Relaxed structures from a DFT study of an adlayer of Al(CH3) on Rh(111)

They can include metastable forms and reference structures, such as a clean host or a free molecule. Learned potentials proposed many of the starting structures, and made any amorphous part.

A slab (Al12C12H36Rh64), relaxed in rev-vdW-DF2 with the first 32 atoms held:
124
Lattice="10.7803 0 0 -5.3901 9.336 0 0 0 25" pbc="T T F"
Rh 0 1.556 6
Rh 2.695 1.556 6
Rh 5.39 1.556 6
Rh 8.085 1.556 6
Rh -1.347 3.89 6
Rh 1.347 3.89 6
Rh 4.043 3.89 6
Rh 6.738 3.89 6
Rh -2.695 6.224 6
Rh 0 6.224 6
Rh 2.695 6.224 6
Rh 5.39 6.224 6
Rh -4.043 8.558 6
Rh -1.348 8.558 6
Rh 1.348 8.558 6
Rh 4.043 8.558 6
Rh 1.347 0.778 8.2
Rh 4.043 0.778 8.2
Rh 6.738 0.778 8.2
Rh 9.433 0.778 8.2
Rh 0 3.112 8.2
Rh 2.695 3.112 8.2
Rh 5.39 3.112 8.2
Rh 8.085 3.112 8.2
Rh -1.347 5.446 8.2
Rh 1.347 5.446 8.2
Rh 4.043 5.446 8.2
Rh 6.738 5.446 8.2
Rh -2.695 7.78 8.2
Rh 0 7.78 8.2
Rh 2.695 7.78 8.2
Rh 5.39 7.78 8.2
Rh -0.001 0.001 10.366
Rh 2.693 0.005 10.396
Rh 5.391 0.001 10.389
Rh 8.097 0.018 10.363
Rh 1.339 2.337 10.372
Rh 4.036 2.333 10.395
Rh 6.729 2.339 10.406
Rh 9.423 2.316 10.363
Rh -2.695 4.667 10.389
Rh 0.011 4.682 10.356
Rh 2.693 4.669 10.36
Rh 5.388 4.674 10.395
Rh -1.356 7.007 10.395
Rh 1.34 6.985 10.356
Rh 4.036 7.008 10.372
Rh 6.732 7 10.396
Rh -1.28 3.85 12.461
Rh 4.006 3.911 12.546
Rh 1.416 8.519 12.46
Rh -4.072 8.575 12.548
Rh 1.341 3.923 12.634
Rh 2.663 6.213 12.635
Rh -0.034 1.542 12.653
Rh 8.096 1.55 12.733
Rh 2.624 1.591 12.695
Rh 5.399 1.572 12.708
Rh 6.728 3.875 12.71
Rh -2.685 6.235 12.704
Rh 0.014 6.215 12.682
Rh 5.323 6.268 12.695
Rh -1.352 8.543 12.703
Rh 4.038 8.595 12.654
Al -2.437 4.51 14.376
Al 0.265 9.191 14.375
Al 3.981 2.365 14.523
Al 5.332 4.706 14.524
Al 2.679 0.037 14.552
Al 9.453 0.768 14.636
Al 1.013 2.542 14.576
Al 1.352 5.443 14.594
Al -1.198 6.915 14.65
Al 6.697 6.996 14.552
Al 3.694 7.188 14.577
Al 6.861 2.262 14.696
H 1.137 0.293 15.867
H 5.702 8.205 15.868
C -4.034 8.551 15.934
C 4.177 3.808 16.037
H 2.065 9.284 16.032
H -1.637 2.912 16.053
H 3.133 3.458 16.083
C -1.727 3.994 16.098
H -0.715 4.389 16.055
H 3.959 4.888 16.08
H 1.221 7.761 16.062
C 1.075 8.838 16.093
C 3.654 0.886 16.242
C 6.445 5.726 16.243
H 4.603 1.397 16.432
H 6.454 4.65 16.442
C 1.077 2.508 16.629
C 1.342 5.448 16.633
H -3.333 6.007 16.582
C 3.754 7.146 16.63
H -1.5 9.21 16.59
C 9.518 0.728 16.709
C 6.766 2.318 16.748
C -1.296 6.975 16.694
H 2.933 1.305 16.946
H 5.734 6.161 16.946
H 0.186 3.01 17.006
H 4.66 3.531 16.98
H -2.189 4.269 17.049
H 2.224 4.956 17.047
H 2.866 7.65 17.009
H -3.701 8.36 16.962
H 0.622 9.12 17.046
H 10.403 0.224 17.094
H 1.062 1.514 17.079
H 7.632 1.795 17.148
H 1.917 3.029 17.095
H 0.487 4.932 17.067
H -1.264 5.978 17.132
H 3.741 6.157 17.094
H 1.327 6.445 17.07
H -2.196 7.454 17.083
H -0.452 7.511 17.128
H 4.599 7.669 17.08
H 8.677 0.203 17.16
H 9.539 1.719 17.163
H 5.904 1.822 17.203
H 6.806 3.313 17.199

A slab (Al12C12H36Rh64), relaxed in rev-vdW-DF2 with the first 32 atoms held:
124
Lattice="10.7803 0 0 -5.3901 9.336 0 0 0 25" pbc="T T F"
Rh 0 1.556 6
Rh 2.695 1.556 6
Rh 5.39 1.556 6
Rh 8.085 1.556 6
Rh -1.347 3.89 6
Rh 1.347 3.89 6
Rh 4.043 3.89 6
Rh 6.738 3.89 6
Rh -2.695 6.224 6
Rh 0 6.224 6
Rh 2.695 6.224 6
Rh 5.39 6.224 6
Rh -4.043 8.558 6
Rh -1.348 8.558 6
Rh 1.348 8.558 6
Rh 4.043 8.558 6
Rh 1.347 0.778 8.2
Rh 4.043 0.778 8.2
Rh 6.738 0.778 8.2
Rh 9.433 0.778 8.2
Rh 0 3.112 8.2
Rh 2.695 3.112 8.2
Rh 5.39 3.112 8.2
Rh 8.085 3.112 8.2
Rh -1.347 5.446 8.2
Rh 1.347 5.446 8.2
Rh 4.043 5.446 8.2
Rh 6.738 5.446 8.2
Rh -2.695 7.78 8.2
Rh 0 7.78 8.2
Rh 2.695 7.78 8.2
Rh 5.39 7.78 8.2
Rh -0.001 0.001 10.361
Rh 2.695 0.005 10.394
Rh 5.391 -0.001 10.392
Rh 8.095 0.017 10.362
Rh 1.338 2.339 10.368
Rh 4.038 2.332 10.394
Rh 6.729 2.34 10.404
Rh 9.423 2.316 10.361
Rh -2.694 4.667 10.392
Rh 0.01 4.685 10.362
Rh 2.694 4.669 10.361
Rh 5.39 4.673 10.394
Rh -1.357 7.008 10.404
Rh 1.338 6.984 10.361
Rh 4.034 7.007 10.368
Rh 6.733 7 10.394
Rh -1.279 3.85 12.465
Rh 4.01 3.908 12.545
Rh 1.415 8.518 12.464
Rh -4.075 8.576 12.544
Rh -0.033 1.542 12.638
Rh 1.343 3.926 12.639
Rh 2.662 6.21 12.637
Rh 4.038 8.594 12.64
Rh 2.624 1.596 12.677
Rh 5.399 1.567 12.715
Rh 8.094 1.551 12.72
Rh 6.733 3.877 12.718
Rh -2.686 6.234 12.715
Rh 0.009 6.219 12.719
Rh 5.319 6.264 12.677
Rh -1.353 8.545 12.716
Al -2.41 4.504 14.39
Al 0.284 9.173 14.389
Al 2.642 0.045 14.531
Al 3.974 2.349 14.529
Al 5.336 4.714 14.531
Al 6.669 7.016 14.529
Al 9.45 0.774 14.612
Al 0.991 2.539 14.568
Al 1.364 5.442 14.612
Al 3.686 7.207 14.568
Al 6.859 2.262 14.685
Al -1.225 6.93 14.684
H 1.221 0.237 16
H 3.085 3.479 16.024
C 4.131 3.82 16.001
H 3.923 4.902 16.011
H 5.775 8.149 16.015
C -3.959 8.492 15.996
H -0.676 4.465 16.085
H 2.023 9.14 16.081
C 3.649 0.984 16.207
H -1.693 3.052 16.236
C -1.709 4.136 16.16
C 6.346 5.658 16.206
H 1.012 7.722 16.229
C 0.992 8.806 16.157
H 4.663 1.319 16.435
H -3.421 5.991 16.439
H 6.415 4.604 16.491
H -1.669 9.267 16.496
C 1.047 2.497 16.617
C 3.741 7.165 16.617
C 9.498 0.741 16.66
C 6.776 2.326 16.738
C 1.411 5.41 16.659
C -1.308 6.995 16.736
H 2.982 1.454 16.929
H 5.678 6.127 16.929
H 0.143 2.974 16.993
H 4.584 3.567 16.966
H 2.837 7.642 16.993
H -3.511 8.244 16.965
H 8.673 0.186 17.104
H 10.399 0.271 17.054
H 1.061 1.506 17.073
H 7.491 1.614 17.143
H 9.472 1.732 17.112
H 1.874 3.042 17.077
H -2.145 4.547 17.073
H 0.587 4.852 17.102
H 2.312 4.943 17.053
H 3.754 6.174 17.073
H -0.611 6.266 17.144
H 1.379 6.401 17.11
H 4.568 7.709 17.077
H 0.557 9.212 17.073
H 5.819 2.066 17.198
H 7.062 3.287 17.172
H -2.271 6.76 17.197
H -0.998 7.949 17.17

A slab (Al12C12H36Rh64), relaxed in rev-vdW-DF2 with the first 32 atoms held:
124
Lattice="10.7803 0 0 -5.3901 9.336 0 0 0 25" pbc="T T F"
Rh 0 1.556 6
Rh 2.695 1.556 6
Rh 5.39 1.556 6
Rh 8.085 1.556 6
Rh -1.347 3.89 6
Rh 1.347 3.89 6
Rh 4.043 3.89 6
Rh 6.738 3.89 6
Rh -2.695 6.224 6
Rh 0 6.224 6
Rh 2.695 6.224 6
Rh 5.39 6.224 6
Rh -4.043 8.558 6
Rh -1.348 8.558 6
Rh 1.348 8.558 6
Rh 4.043 8.558 6
Rh 1.347 0.778 8.2
Rh 4.043 0.778 8.2
Rh 6.738 0.778 8.2
Rh 9.433 0.778 8.2
Rh 0 3.112 8.2
Rh 2.695 3.112 8.2
Rh 5.39 3.112 8.2
Rh 8.085 3.112 8.2
Rh -1.347 5.446 8.2
Rh 1.347 5.446 8.2
Rh 4.043 5.446 8.2
Rh 6.738 5.446 8.2
Rh -2.695 7.78 8.2
Rh 0 7.78 8.2
Rh 2.695 7.78 8.2
Rh 5.39 7.78 8.2
Rh 5.383 0.006 10.372
Rh 10.771 0.005 10.395
Rh -1.349 2.34 10.396
Rh 1.349 2.335 10.389
Rh 6.736 2.335 10.366
Rh 4.054 2.352 10.363
Rh 5.38 4.65 10.363
Rh -0.007 4.667 10.394
Rh 2.687 4.673 10.406
Rh 8.076 4.671 10.372
Rh -4.032 7.017 10.356
Rh -1.349 7.003 10.36
Rh 1.345 7.008 10.395
Rh 4.043 7.001 10.389
Rh -2.702 9.32 10.356
Rh 2.689 9.335 10.396
Rh 2.764 1.518 12.461
Rh 8.056 1.573 12.548
Rh -0.036 6.245 12.545
Rh 5.458 6.184 12.461
Rh -2.701 6.258 12.635
Rh -1.379 8.547 12.634
Rh -0.005 1.542 12.703
Rh 5.385 1.593 12.654
Rh -1.419 3.926 12.694
Rh 1.356 3.907 12.709
Rh 4.053 3.884 12.733
Rh 6.703 3.876 12.653
Rh 2.685 6.21 12.71
Rh -4.028 8.55 12.682
Rh 1.281 8.602 12.695
Rh 4.052 8.57 12.704
Al 1.613 2.19 14.375
Al 4.3 6.846 14.376
Al -0.062 4.699 14.524
Al 1.289 7.04 14.524
Al 5.041 0.187 14.576
Al -1.364 2.372 14.552
Al 5.41 3.102 14.636
Al 7.749 4.877 14.576
Al -2.691 7.779 14.594
Al -5.24 9.25 14.65
Al 2.654 9.331 14.553
Al 2.818 4.597 14.696
H 7.05 1.206 15.867
C 8.094 1.552 15.934
H 7.876 2.63 15.867
H 3.411 2.284 16.035
C 0.134 6.144 16.036
H 2.568 0.761 16.064
C 2.422 1.839 16.094
H 5.101 5.247 16.051
H -0.911 5.795 16.081
C 5.011 6.329 16.097
H 6.024 6.725 16.054
H -0.083 7.224 16.08
C -0.388 3.223 16.242
C 2.403 8.063 16.243
H 0.562 3.731 16.434
H 2.407 6.987 16.442
C 5.101 0.146 16.63
H -0.155 2.21 16.588
C 7.814 4.844 16.63
C -2.701 7.784 16.634
H 3.406 8.34 16.585
C 5.475 3.064 16.709
C 2.723 4.655 16.748
C -5.339 9.31 16.695
H -1.109 3.642 16.945
H 1.693 8.5 16.947
H 4.213 0.65 17.008
H 8.427 1.36 16.962
H 1.966 2.121 17.047
H 6.924 5.346 17.007
H 0.615 5.866 16.98
H 4.55 6.603 17.049
H -1.819 7.292 17.048
H 0.896 0.51 17.129
H 9.931 0.454 17.083
H 5.947 0.67 17.079
H 6.361 2.561 17.094
H 7.8 3.851 17.081
H 3.59 4.132 17.148
H -2.126 5.365 17.094
H -3.556 7.269 17.068
H 5.472 8.313 17.132
H -0.301 8.493 17.094
H -2.716 8.782 17.07
H 4.634 2.539 17.161
H 5.496 4.055 17.162
H 1.861 4.161 17.203
H 2.764 5.651 17.197

A slab (Al12C12H36Rh64), relaxed in rev-vdW-DF2 with the first 32 atoms held:
124
Lattice="10.7803 0 0 -5.3901 9.336 0 0 0 25" pbc="T T F"
Rh 0 1.556 6
Rh 2.695 1.556 6
Rh 5.39 1.556 6
Rh 8.085 1.556 6
Rh -1.347 3.89 6
Rh 1.347 3.89 6
Rh 4.043 3.89 6
Rh 6.738 3.89 6
Rh -2.695 6.224 6
Rh 0 6.224 6
Rh 2.695 6.224 6
Rh 5.39 6.224 6
Rh -4.043 8.558 6
Rh -1.348 8.558 6
Rh 1.348 8.558 6
Rh 4.043 8.558 6
Rh 1.347 0.778 8.2
Rh 4.043 0.778 8.2
Rh 6.738 0.778 8.2
Rh 9.433 0.778 8.2
Rh 0 3.112 8.2
Rh 2.695 3.112 8.2
Rh 5.39 3.112 8.2
Rh 8.085 3.112 8.2
Rh -1.347 5.446 8.2
Rh 1.347 5.446 8.2
Rh 4.043 5.446 8.2
Rh 6.738 5.446 8.2
Rh -2.695 7.78 8.2
Rh 0 7.78 8.2
Rh 2.695 7.78 8.2
Rh 5.39 7.78 8.2
Rh 2.692 0.006 10.394
Rh 8.096 0.015 10.356
Rh 10.778 0.001 10.36
Rh 1.34 2.34 10.372
Rh 4.037 2.333 10.396
Rh 6.729 2.339 10.395
Rh 9.425 2.318 10.356
Rh -2.694 4.669 10.39
Rh 0.011 4.686 10.363
Rh 2.694 4.669 10.366
Rh 5.388 4.674 10.396
Rh -1.356 7.007 10.406
Rh 1.338 6.984 10.363
Rh 4.034 7.005 10.372
Rh 6.731 7.001 10.395
Rh 0 9.335 10.389
Rh -1.279 3.852 12.462
Rh 4.013 3.908 12.547
Rh 1.415 8.518 12.461
Rh -4.079 8.579 12.545
Rh -0.032 1.545 12.634
Rh 4.036 8.591 12.635
Rh 8.099 1.548 12.682
Rh 2.628 1.601 12.694
Rh 5.4 1.568 12.703
Rh 1.342 3.927 12.653
Rh 6.732 3.876 12.704
Rh -2.688 6.24 12.71
Rh 0.01 6.218 12.733
Rh 2.66 6.21 12.654
Rh 5.318 6.261 12.695
Rh -1.358 8.543 12.708
Al -2.43 4.524 14.377
Al 0.257 9.179 14.375
Al 2.637 0.039 14.523
Al 6.675 7.035 14.524
Al 9.436 0.776 14.594
Al 6.886 2.248 14.65
Al 4.001 2.33 14.552
Al 0.998 2.521 14.575
Al 5.373 4.707 14.552
Al 1.365 5.434 14.636
Al 3.706 7.212 14.577
Al -1.225 6.932 14.696
H 3.008 3.538 15.866
C 4.051 3.887 15.934
H 3.828 4.965 15.868
H 1.079 7.574 16.03
C -3.906 8.485 16.036
H 1.264 0.229 16.08
H -1.464 3.094 16.056
C -1.631 4.167 16.099
H -0.65 4.634 16.058
H 5.83 8.134 16.078
C 0.967 8.653 16.093
H 1.972 9.068 16.064
C 3.753 1.061 16.242
C 6.346 5.561 16.243
H -3.501 6.096 16.445
H -1.601 9.321 16.431
C 9.427 0.783 16.634
H 4.746 1.366 16.59
C 1.059 2.483 16.629
H 6.608 4.553 16.582
C 3.772 7.181 16.63
C 6.785 2.303 16.695
C 1.431 5.398 16.709
C -1.323 6.987 16.748
H 3.028 1.474 16.945
H 5.611 5.955 16.946
H 10.291 0.261 17.048
H 0.181 3.005 17.006
H 4.383 3.694 16.962
H -2.103 4.427 17.05
H 2.892 7.7 17.009
H -3.426 8.207 16.98
H 0.494 8.902 17.046
H 8.553 0.302 17.07
H 6.73 1.304 17.128
H 1.026 1.495 17.094
H 9.451 1.781 17.067
H 7.669 2.764 17.133
H 5.926 2.853 17.083
H 1.914 2.991 17.079
H 2.309 4.881 17.095
H 3.738 6.188 17.08
H -0.434 6.503 17.148
H 4.623 7.684 17.094
H 0.582 4.886 17.163
H -2.161 6.449 17.197
H 1.467 6.389 17.16
H -1.331 7.981 17.203

A slab (Al13C13H39Rh64), relaxed in rev-vdW-DF2 with the first 32 atoms held:
129
Lattice="10.7803 0 0 -5.3901 9.336 0 0 0 25" pbc="T T F"
Rh 0 1.556 6
Rh 2.695 1.556 6
Rh 5.39 1.556 6
Rh 8.085 1.556 6
Rh -1.347 3.89 6
Rh 1.347 3.89 6
Rh 4.043 3.89 6
Rh 6.738 3.89 6
Rh -2.695 6.224 6
Rh 0 6.224 6
Rh 2.695 6.224 6
Rh 5.39 6.224 6
Rh -4.043 8.558 6
Rh -1.348 8.558 6
Rh 1.348 8.558 6
Rh 4.043 8.558 6
Rh 1.347 0.778 8.2
Rh 4.043 0.778 8.2
Rh 6.738 0.778 8.2
Rh 9.433 0.778 8.2
Rh 0 3.112 8.2
Rh 2.695 3.112 8.2
Rh 5.39 3.112 8.2
Rh 8.085 3.112 8.2
Rh -1.347 5.446 8.2
Rh 1.347 5.446 8.2
Rh 4.043 5.446 8.2
Rh 6.738 5.446 8.2
Rh -2.695 7.78 8.2
Rh 0 7.78 8.2
Rh 2.695 7.78 8.2
Rh 5.39 7.78 8.2
Rh 1.36 2.322 10.341
Rh 9.415 2.318 10.35
Rh -0.001 4.691 10.345
Rh 2.711 4.669 10.343
Rh 5.386 0.003 10.418
Rh 8.081 0.006 10.413
Rh 4.048 2.31 10.363
Rh 6.73 2.336 10.422
Rh -2.692 4.674 10.378
Rh 5.414 4.66 10.35
Rh -4.017 7.004 10.356
Rh -1.35 7.019 10.429
Rh 1.334 7.007 10.393
Rh 4.03 7.011 10.364
Rh -5.377 9.315 10.363
Rh -2.689 9.327 10.408
Rh -0.051 1.53 12.504
Rh -1.301 3.863 12.467
Rh 1.333 3.935 12.501
Rh 4.032 3.89 12.504
Rh 5.365 6.228 12.479
Rh -4.092 8.55 12.637
Rh 1.371 8.542 12.61
Rh 2.66 1.577 12.667
Rh 6.733 3.917 12.688
Rh -2.701 6.232 12.748
Rh -0.004 6.223 12.745
Rh 2.679 6.215 12.706
Rh 4.047 8.568 12.698
Rh 5.377 1.593 12.777
Rh 8.079 1.569 12.782
Rh -1.362 8.582 12.794
Al 1.041 2.506 14.338
Al 4.246 5.315 14.364
Al -2.391 4.507 14.452
Al 6.429 6.938 14.507
Al 2.438 0.061 14.601
Al 9.598 0.882 14.588
Al 3.897 2.576 14.572
Al 1.253 5.245 14.6
Al 2.728 7.796 14.597
Al 0.205 9.294 14.579
Al 6.75 2.44 14.673
Al -1.294 6.981 14.683
C -1.634 4.241 16.242
H -1.404 3.178 16.331
H -0.693 4.777 16.305
C 6 6.417 16.413
C 0.554 9.317 16.539
C 2.146 0.212 16.576
C 9.831 0.943 16.576
C 3.686 2.822 16.552
C 6.686 2.86 16.635
C 1.42 4.897 16.581
H 5.232 5.636 16.57
C 2.903 7.525 16.588
C -1.418 7.096 16.679
H 6.892 0.462 16.792
H 1.496 1.061 16.81
H 2.632 2.847 16.834
H 6.539 3.932 16.803
H 3.696 6.806 16.809
H 10.307 0.015 16.916
H -0.319 1.768 16.936
H 4.155 3.743 16.927
H 1.047 3.903 16.866
H 2.464 4.96 16.9
H 6.896 6.005 16.892
H 0.583 8.304 16.932
H 1.967 7.123 16.976
H 5.67 7.281 17.006
H -1.461 8.114 17.049
H -3.705 8.652 17.005
H 3.081 0.384 17.115
H 5.149 0.505 17.081
H 8.869 1.039 17.097
H 4.131 1.995 17.109
H 7.62 2.574 17.127
H -2.24 4.536 17.102
H -2.298 6.579 17.064
H 3.125 8.465 17.098
H 5.888 2.339 17.151
H 0.861 5.613 17.194
H -0.554 6.623 17.156
H 3.762 4.951 19.014
H 5.128 6.078 19.227
H 0.282 7.747 19.316
H 9.906 0.038 19.474
H 8.22 0.615 19.478
H 0.601 5.999 19.483
Al 2.856 7.343 19.547
C 4.116 5.827 19.581
C 0.932 7.001 19.8
C 3.508 9.174 19.869
H 4.226 5.488 20.628
H 0.72 7.07 20.883
H 3.561 9.333 20.961

A slab (Al13C13H39Rh64), relaxed in rev-vdW-DF2 with the first 32 atoms held:
129
Lattice="10.7803 0 0 -5.3901 9.336 0 0 0 25" pbc="T T F"
Rh 0 1.556 6
Rh 2.695 1.556 6
Rh 5.39 1.556 6
Rh 8.085 1.556 6
Rh -1.347 3.89 6
Rh 1.347 3.89 6
Rh 4.043 3.89 6
Rh 6.738 3.89 6
Rh -2.695 6.224 6
Rh 0 6.224 6
Rh 2.695 6.224 6
Rh 5.39 6.224 6
Rh -4.043 8.558 6
Rh -1.348 8.558 6
Rh 1.348 8.558 6
Rh 4.043 8.558 6
Rh 1.347 0.778 8.2
Rh 4.043 0.778 8.2
Rh 6.738 0.778 8.2
Rh 9.433 0.778 8.2
Rh 0 3.112 8.2
Rh 2.695 3.112 8.2
Rh 5.39 3.112 8.2
Rh 8.085 3.112 8.2
Rh -1.347 5.446 8.2
Rh 1.347 5.446 8.2
Rh 4.043 5.446 8.2
Rh 6.738 5.446 8.2
Rh -2.695 7.78 8.2
Rh 0 7.78 8.2
Rh 2.695 7.78 8.2
Rh 5.39 7.78 8.2
Rh 0.036 0.017 10.342
Rh 8.081 0.016 10.349
Rh 4.042 7.005 10.344
Rh 2.693 0.007 10.411
Rh 5.364 0.017 10.373
Rh 1.344 2.343 10.405
Rh 4.036 2.32 10.39
Rh 6.74 2.341 10.419
Rh 9.427 2.301 10.382
Rh 5.4 4.649 10.386
Rh -2.683 4.662 10.389
Rh 0.003 4.684 10.364
Rh 2.71 4.67 10.378
Rh -4.032 6.99 10.367
Rh -1.357 7.032 10.405
Rh 1.334 6.99 10.365
Rh 4.063 8.57 12.435
Rh -1.277 3.829 12.484
Rh 1.341 8.554 12.469
Rh 4.032 3.878 12.599
Rh 1.339 3.991 12.589
Rh 5.331 6.204 12.565
Rh -4.116 8.507 12.59
Rh 2.613 1.582 12.709
Rh 5.4 1.596 12.683
Rh 6.747 3.924 12.699
Rh -2.671 6.233 12.671
Rh -0.025 6.239 12.683
Rh 2.703 6.245 12.716
Rh -0.048 1.496 12.763
Rh -1.4 8.608 12.8
Rh 8.099 1.508 12.893
Al -2.343 4.569 14.418
Al 2.722 8.095 14.358
Al 1.069 2.675 14.516
Al 4.154 5.237 14.543
Al 6.567 6.777 14.497
Al 0.232 9.315 14.456
Al 2.234 0.05 14.593
Al 3.958 2.362 14.559
Al 6.749 2.5 14.665
Al 1.281 5.664 14.653
Al -1.289 7.041 14.679
Al 9.447 1.175 14.905
H 4.469 7.287 15.473
H 5.065 8.834 15.543
C 4.123 8.297 15.729
H 7.443 0.385 16.241
C -1.481 4.642 16.181
H -0.541 5.207 16.208
C 1.172 9.087 16.186
H -1.18 3.603 16.312
H 1.525 8.044 16.309
C 1.19 3.057 16.443
C 6.563 6.302 16.443
C 4.074 1.927 16.521
C -3.663 9.258 16.546
C 6.788 2.869 16.639
H 0.965 4.12 16.564
C 3.857 5.145 16.56
H 6.592 5.22 16.572
H 4.942 1.315 16.743
H 2.982 4.506 16.741
C -1.1 7.458 16.665
H 3.91 8.308 16.799
H -4.466 8.559 16.768
H 1.399 0.902 16.891
H 3.208 1.372 16.862
H 2.178 2.886 16.861
H 5.953 3.526 16.885
H 3.713 6.171 16.93
H -3.334 6.713 16.923
H -0.092 7.096 16.926
H -1.123 8.516 16.922
C 9.41 1.384 16.967
H 7.697 3.362 16.968
H -2.083 4.951 17.038
H 5.705 6.689 16.998
H 0.478 2.541 17.082
H 0.603 9.278 17.102
H 4.159 2.813 17.153
H 4.674 4.733 17.161
H -2.83 8.954 17.181
H 6.676 1.975 17.257
H -1.784 6.927 17.328
H -0.484 0.865 17.353
H 8.553 0.859 17.402
H 9.389 2.374 17.425
Al 1.625 6.066 17.606
H 3.004 8.313 18.409
H -0.168 4.363 18.597
C 2.381 7.489 18.772
C 0.766 4.843 18.915
H 1.466 4.042 19.208
H 1.512 7.941 19.283
H 2.954 6.952 19.551
H 0.56 5.447 19.815

A slab (Al13C13H39Rh64), relaxed in rev-vdW-DF2 with the first 32 atoms held:
129
Lattice="10.7803 0 0 -5.3901 9.336 0 0 0 25" pbc="T T F"
Rh 0 1.556 6
Rh 2.695 1.556 6
Rh 5.39 1.556 6
Rh 8.085 1.556 6
Rh -1.347 3.89 6
Rh 1.347 3.89 6
Rh 4.043 3.89 6
Rh 6.738 3.89 6
Rh -2.695 6.224 6
Rh 0 6.224 6
Rh 2.695 6.224 6
Rh 5.39 6.224 6
Rh -4.043 8.558 6
Rh -1.348 8.558 6
Rh 1.348 8.558 6
Rh 4.043 8.558 6
Rh 1.347 0.778 8.2
Rh 4.043 0.778 8.2
Rh 6.738 0.778 8.2
Rh 9.433 0.778 8.2
Rh 0 3.112 8.2
Rh 2.695 3.112 8.2
Rh 5.39 3.112 8.2
Rh 8.085 3.112 8.2
Rh -1.347 5.446 8.2
Rh 1.347 5.446 8.2
Rh 4.043 5.446 8.2
Rh 6.738 5.446 8.2
Rh -2.695 7.78 8.2
Rh 0 7.78 8.2
Rh 2.695 7.78 8.2
Rh 5.39 7.78 8.2
Rh 1.36 2.322 10.341
Rh 9.415 2.319 10.35
Rh -0.001 4.691 10.346
Rh 2.711 4.669 10.342
Rh 5.386 0.002 10.418
Rh 8.081 0.006 10.413
Rh 4.048 2.309 10.361
Rh 6.729 2.336 10.421
Rh -2.692 4.675 10.378
Rh 5.414 4.66 10.35
Rh -4.017 7.003 10.357
Rh -1.351 7.019 10.429
Rh 1.334 7.006 10.392
Rh 4.03 7.01 10.365
Rh -5.377 9.315 10.363
Rh -2.689 9.326 10.408
Rh -0.052 1.529 12.504
Rh -1.302 3.863 12.469
Rh 1.333 3.934 12.501
Rh 4.032 3.889 12.5
Rh 5.365 6.228 12.483
Rh -4.092 8.549 12.637
Rh 1.373 8.54 12.609
Rh 2.658 1.575 12.665
Rh 6.734 3.919 12.685
Rh -0.005 6.224 12.743
Rh 2.678 6.213 12.704
Rh 4.047 8.568 12.7
Rh 5.377 1.593 12.772
Rh 8.077 1.569 12.778
Rh -2.702 6.234 12.753
Rh -1.36 8.582 12.795
Al 1.04 2.504 14.338
Al 4.241 5.307 14.363
Al -2.391 4.511 14.454
Al 6.428 6.939 14.515
Al 2.438 0.061 14.6
Al 9.588 0.888 14.588
Al 3.897 2.571 14.568
Al 1.246 5.245 14.599
Al 2.734 7.789 14.598
Al 0.212 9.296 14.576
Al 6.747 2.445 14.668
Al -1.288 6.984 14.686
C -1.641 4.258 16.25
H -1.409 3.196 16.346
H -0.704 4.798 16.32
C 6.014 6.442 16.429
C 3.679 2.808 16.546
C 0.583 9.329 16.53
C 2.141 0.203 16.575
C 9.816 0.95 16.577
C 6.679 2.876 16.627
C 1.414 4.884 16.578
H 5.281 5.628 16.577
C 2.918 7.494 16.587
C -1.386 7.113 16.684
H 6.926 0.473 16.772
H 1.48 1.043 16.81
H 2.624 2.823 16.827
H 6.536 3.949 16.789
H 3.685 6.739 16.785
H 10.305 0.03 16.915
H -0.344 1.781 16.939
H 4.138 3.73 16.928
H 1.034 3.89 16.856
H 2.461 4.931 16.886
H 6.92 6.083 16.931
H 0.615 8.319 16.928
H 1.974 7.126 16.987
H 5.633 7.299 17.001
H -1.435 8.133 17.05
H -3.698 8.636 17.001
H 3.073 0.384 17.117
H 5.185 0.519 17.08
H 8.852 1.031 17.1
H 4.128 1.982 17.101
H 5.878 2.36 17.143
H 7.611 2.588 17.123
H -2.26 4.555 17.1
H -2.254 6.587 17.083
H -0.509 6.653 17.149
H 3.183 8.421 17.102
H 0.87 5.599 17.206
H 4.806 5.246 18.968
H 3.152 4.601 19.158
H 5.38 8.552 19.258
H 0.578 6.719 19.43
H 0.878 8.476 19.431
H 9.415 0.335 19.544
C 3.861 5.36 19.523
Al 3.151 7.2 19.516
C 1.231 7.511 19.83
C 4.425 8.677 19.795
H 4.092 5.093 20.571
H 1.05 7.54 20.92
H 4.681 8.703 20.87
